Relaxed structures from a DFT study of a CuInP2S6-type monolayer of CuInP2S6; at +2% biaxial strain

They can include metastable forms, forms that only their symmetry keeps from distorting, and reference structures, such as a clean host or a free molecule. Many lattices were held, and may come from another functional.

A free-standing sheet (1 Cu, 1 In, 2 P and 6 S atoms), relaxed in r2SCAN+rVV10:
10
Lattice="5.3766 -3.1042 0 5.3766 3.1042 0 0 0 18" pbc="T T F"
S 5.322 -1.122 7.4
S 1.744 -0.944 7.4
S 3.687 2.066 7.4
P 0 0 7.897
Cu 3.584 0 9
In 7.169 0 9
P 0 0 10.103
S 3.687 -2.066 10.6
S 1.744 0.944 10.6
S 5.322 1.122 10.6

A free-standing sheet (1 Cu, 1 In, 2 P and 6 S atoms), relaxed in r2SCAN+rVV10:
10
Lattice="5.3766 -3.1042 0 5.3766 3.1042 0 0 0 18" pbc="T T F"
S 5.335 -1.15 7.337
S 1.712 -0.941 7.336
S 3.704 2.092 7.337
P 0 0 7.856
In 7.168 0.001 8.777
P 0 0 10.079
Cu 3.585 0 10.361
S 7.03 -2.018 10.67
S 8.986 0.888 10.67
S 5.491 1.129 10.669

A free-standing sheet (1 Cu, 1 In, 2 P and 6 S atoms), relaxed in r2SCAN+rVV10:
10
Lattice="5.3766 -3.1042 0 5.3766 3.1042 0 0 0 18" pbc="T T F"
S 5.421 -1.199 7.306
S 1.783 -1.015 7.401
S 3.724 2.011 7.449
P 5.41 3.073 7.895
Cu 3.198 0 9
In 7.139 0 9
P 5.41 -3.073 10.105
S 3.724 -2.011 10.551
S 1.783 1.015 10.599
S 5.421 1.199 10.694

A free-standing sheet (1 Cu, 1 In, 2 P and 6 S atoms), relaxed in r2SCAN+rVV10 while held at one point of the path of reversal:
10
Lattice="5.3766 -3.1042 0 5.3766 3.1042 0 0 0 18" pbc="T T F"
S 5.286 -1.261 7.269
S 6.971 2.024 7.345
S 3.606 1.9 7.539
P 5.302 3.012 7.91
Cu 4.304 -0.001 9.015
In 7.135 -0.001 9.015
P 5.302 -3.012 10.123
S 3.605 -1.9 10.491
S 6.971 -2.023 10.686
S 5.286 1.262 10.763

A free-standing sheet (1 Cu, 1 In, 2 P and 6 S atoms), relaxed in r2SCAN:
10
Lattice="5.4011 -3.1183 0 5.4011 3.1183 0 0 0 18" pbc="T T F"
S 5.352 -1.135 7.4
S 1.742 -0.949 7.4
S 3.708 2.084 7.4
P 0 0 7.897
Cu 3.601 0 9
In 7.201 0 9
P 0 0 10.103
S 3.708 -2.084 10.6
S 1.742 0.949 10.6
S 5.352 1.135 10.6

A free-standing sheet (1 Cu, 1 In, 2 P and 6 S atoms), relaxed in r2SCAN:
10
Lattice="5.4011 -3.1183 0 5.4011 3.1183 0 0 0 18" pbc="T T F"
S 5.381 -1.165 7.333
S 1.7 -0.959 7.332
S 3.719 2.125 7.333
P 0 0 7.857
In 7.201 0.001 8.782
P 0 0 10.083
Cu 3.601 0 10.384
S 7.06 -2.037 10.674
S 9.037 0.895 10.674
S 5.509 1.141 10.674

A free-standing sheet (1 Cu, 1 In, 2 P and 6 S atoms), relaxed in r2SCAN:
10
Lattice="5.4011 -3.1183 0 5.4011 3.1183 0 0 0 18" pbc="T T F"
S 5.311 -1.275 7.253
S 6.985 2.029 7.324
S 3.623 1.917 7.524
P 5.322 3.026 7.893
Cu 4.356 0 9
In 7.173 0 9
P 5.322 -3.026 10.107
S 3.623 -1.917 10.476
S 6.985 -2.029 10.676
S 5.311 1.275 10.747

A free-standing sheet (1 Cu, 1 In, 2 P and 6 S atoms), relaxed in r2SCAN:
10
Lattice="5.4011 -3.1183 0 5.4011 3.1183 0 0 0 18" pbc="T T F"
S 5.464 -1.223 7.293
S 1.785 -1.029 7.404
S 3.748 2.026 7.45
P 5.437 3.084 7.895
Cu 3.172 0 9
In 7.17 0 9
P 5.437 -3.084 10.105
S 3.748 -2.026 10.55
S 1.785 1.029 10.596
S 5.464 1.223 10.707

A free-standing sheet (1 Cu, 1 In, 2 P and 6 S atoms), relaxed in r2SCAN while held at one point of the path of reversal:
10
Lattice="5.4011 -3.1183 0 5.4011 3.1183 0 0 0 18" pbc="T T F"
S 5.311 -1.275 7.268
S 6.985 2.029 7.34
S 3.624 1.916 7.541
P 5.322 3.025 7.909
Cu 4.354 -0.001 9.016
In 7.173 -0.001 9.015
P 5.322 -3.025 10.123
S 3.623 -1.916 10.49
S 6.985 -2.028 10.692
S 5.311 1.276 10.764

A free-standing sheet (1 Cu, 1 In, 2 P and 6 S atoms), relaxed in PBEsol:
10
Lattice="5.3428 -3.0847 0 5.3428 3.0847 0 0 0 18" pbc="T T F"
S 5.258 -1.091 7.412
S 1.769 -0.923 7.412
S 3.659 2.014 7.412
P 0 0 7.896
Cu 3.562 0 9
In 7.124 0 9
P 0 0 10.104
S 3.659 -2.014 10.588
S 1.769 0.923 10.588
S 5.258 1.091 10.588

A free-standing sheet (1 Cu, 1 In, 2 P and 6 S atoms), relaxed in PBEsol:
10
Lattice="5.3428 -3.0847 0 5.3428 3.0847 0 0 0 18" pbc="T T F"
S 5.274 -1.124 7.337
S 1.731 -0.921 7.336
S 3.679 2.045 7.337
P 0 0 7.851
In 7.123 0.001 8.765
P 0 0 10.077
Cu 3.562 0 10.366
S 7 -1.989 10.67
S 8.908 0.886 10.67
S 5.464 1.102 10.67

A free-standing sheet (1 Cu, 1 In, 2 P and 6 S atoms), relaxed in PBEsol:
10
Lattice="5.3428 -3.0847 0 5.3428 3.0847 0 0 0 18" pbc="T T F"
S 5.237 -1.253 7.243
S 6.944 2.001 7.321
S 3.574 1.83 7.554
P 5.265 2.98 7.893
Cu 4.297 0 9
In 7.091 0 9
P 5.265 -2.98 10.107
S 3.574 -1.83 10.446
S 6.944 -2.001 10.679
S 5.237 1.253 10.757

A free-standing sheet (1 Cu, 1 In, 2 P and 6 S atoms), relaxed in PBEsol:
10
Lattice="5.3428 -3.0847 0 5.3428 3.0847 0 0 0 18" pbc="T T F"
S 5.372 -1.203 7.281
S 1.801 -1.021 7.412
S 3.69 1.928 7.49
P 5.375 3.033 7.895
Cu 3.2 0 9
In 7.068 0 9
P 5.375 -3.033 10.105
S 3.69 -1.928 10.51
S 1.801 1.021 10.588
S 5.372 1.203 10.719

A free-standing sheet (1 Cu, 1 In, 2 P and 6 S atoms), relaxed in PBEsol while held at one point of the path of reversal:
10
Lattice="5.3428 -3.0847 0 5.3428 3.0847 0 0 0 18" pbc="T T F"
S 5.237 -1.253 7.259
S 6.944 2.001 7.336
S 3.574 1.829 7.57
P 5.265 2.98 7.909
Cu 4.296 -0.001 9.016
In 7.092 0 9.015
P 5.265 -2.979 10.123
S 3.574 -1.829 10.461
S 6.944 -2.001 10.695
S 5.237 1.253 10.773

A free-standing sheet (1 Cu, 1 In, 2 P and 6 S atoms), relaxed in LDA:
10
Lattice="5.2873 -3.0526 0 5.2873 3.0526 0 0 0 18" pbc="T T F"
S 5.188 -1.064 7.428
S 1.771 -0.909 7.428
S 3.615 1.973 7.428
P 0 0 7.899
Cu 3.525 0 9
In 7.05 0 9
P 0 0 10.101
S 3.615 -1.973 10.572
S 1.771 0.909 10.572
S 5.188 1.064 10.572

A free-standing sheet (1 Cu, 1 In, 2 P and 6 S atoms), relaxed in LDA:
10
Lattice="5.2873 -3.0526 0 5.2873 3.0526 0 0 0 18" pbc="T T F"
S 5.182 -1.096 7.356
S 1.745 -0.888 7.354
S 3.645 1.985 7.355
P 0 0 7.855
In 7.049 0.001 8.75
P 0.001 0 10.07
Cu 3.526 0 10.361
S 6.935 -1.955 10.651
S 8.8 0.877 10.652
S 5.416 1.076 10.652

A free-standing sheet (1 Cu, 1 In, 2 P and 6 S atoms), relaxed in LDA:
10
Lattice="5.2873 -3.0526 0 5.2873 3.0526 0 0 0 18" pbc="T T F"
S 5.173 -1.228 7.254
S 6.896 1.986 7.338
S 3.531 1.789 7.569
P 5.211 2.947 7.897
Cu 4.24 0 9
In 7.012 0 9
P 5.211 -2.947 10.103
S 3.531 -1.789 10.431
S 6.896 -1.986 10.662
S 5.173 1.228 10.746

A free-standing sheet (1 Cu, 1 In, 2 P and 6 S atoms), relaxed in LDA:
10
Lattice="5.2873 -3.0526 0 5.2873 3.0526 0 0 0 18" pbc="T T F"
S 5.281 -1.158 7.318
S 1.797 -0.993 7.425
S 3.642 1.896 7.498
P 5.315 3.008 7.899
Cu 3.23 0 9
In 6.998 0 9
P 5.315 -3.008 10.101
S 3.642 -1.896 10.502
S 1.797 0.993 10.575
S 5.281 1.158 10.682

A free-standing sheet (1 Cu, 1 In, 2 P and 6 S atoms), relaxed in LDA while held at one point of the path of reversal:
10
Lattice="5.2873 -3.0526 0 5.2873 3.0526 0 0 0 18" pbc="T T F"
S 5.173 -1.228 7.27
S 6.895 1.986 7.353
S 3.531 1.788 7.585
P 5.211 2.947 7.913
Cu 4.239 -0.001 9.016
In 7.013 0 9.015
P 5.211 -2.947 10.118
S 3.53 -1.788 10.446
S 6.895 -1.985 10.679
S 5.173 1.229 10.762
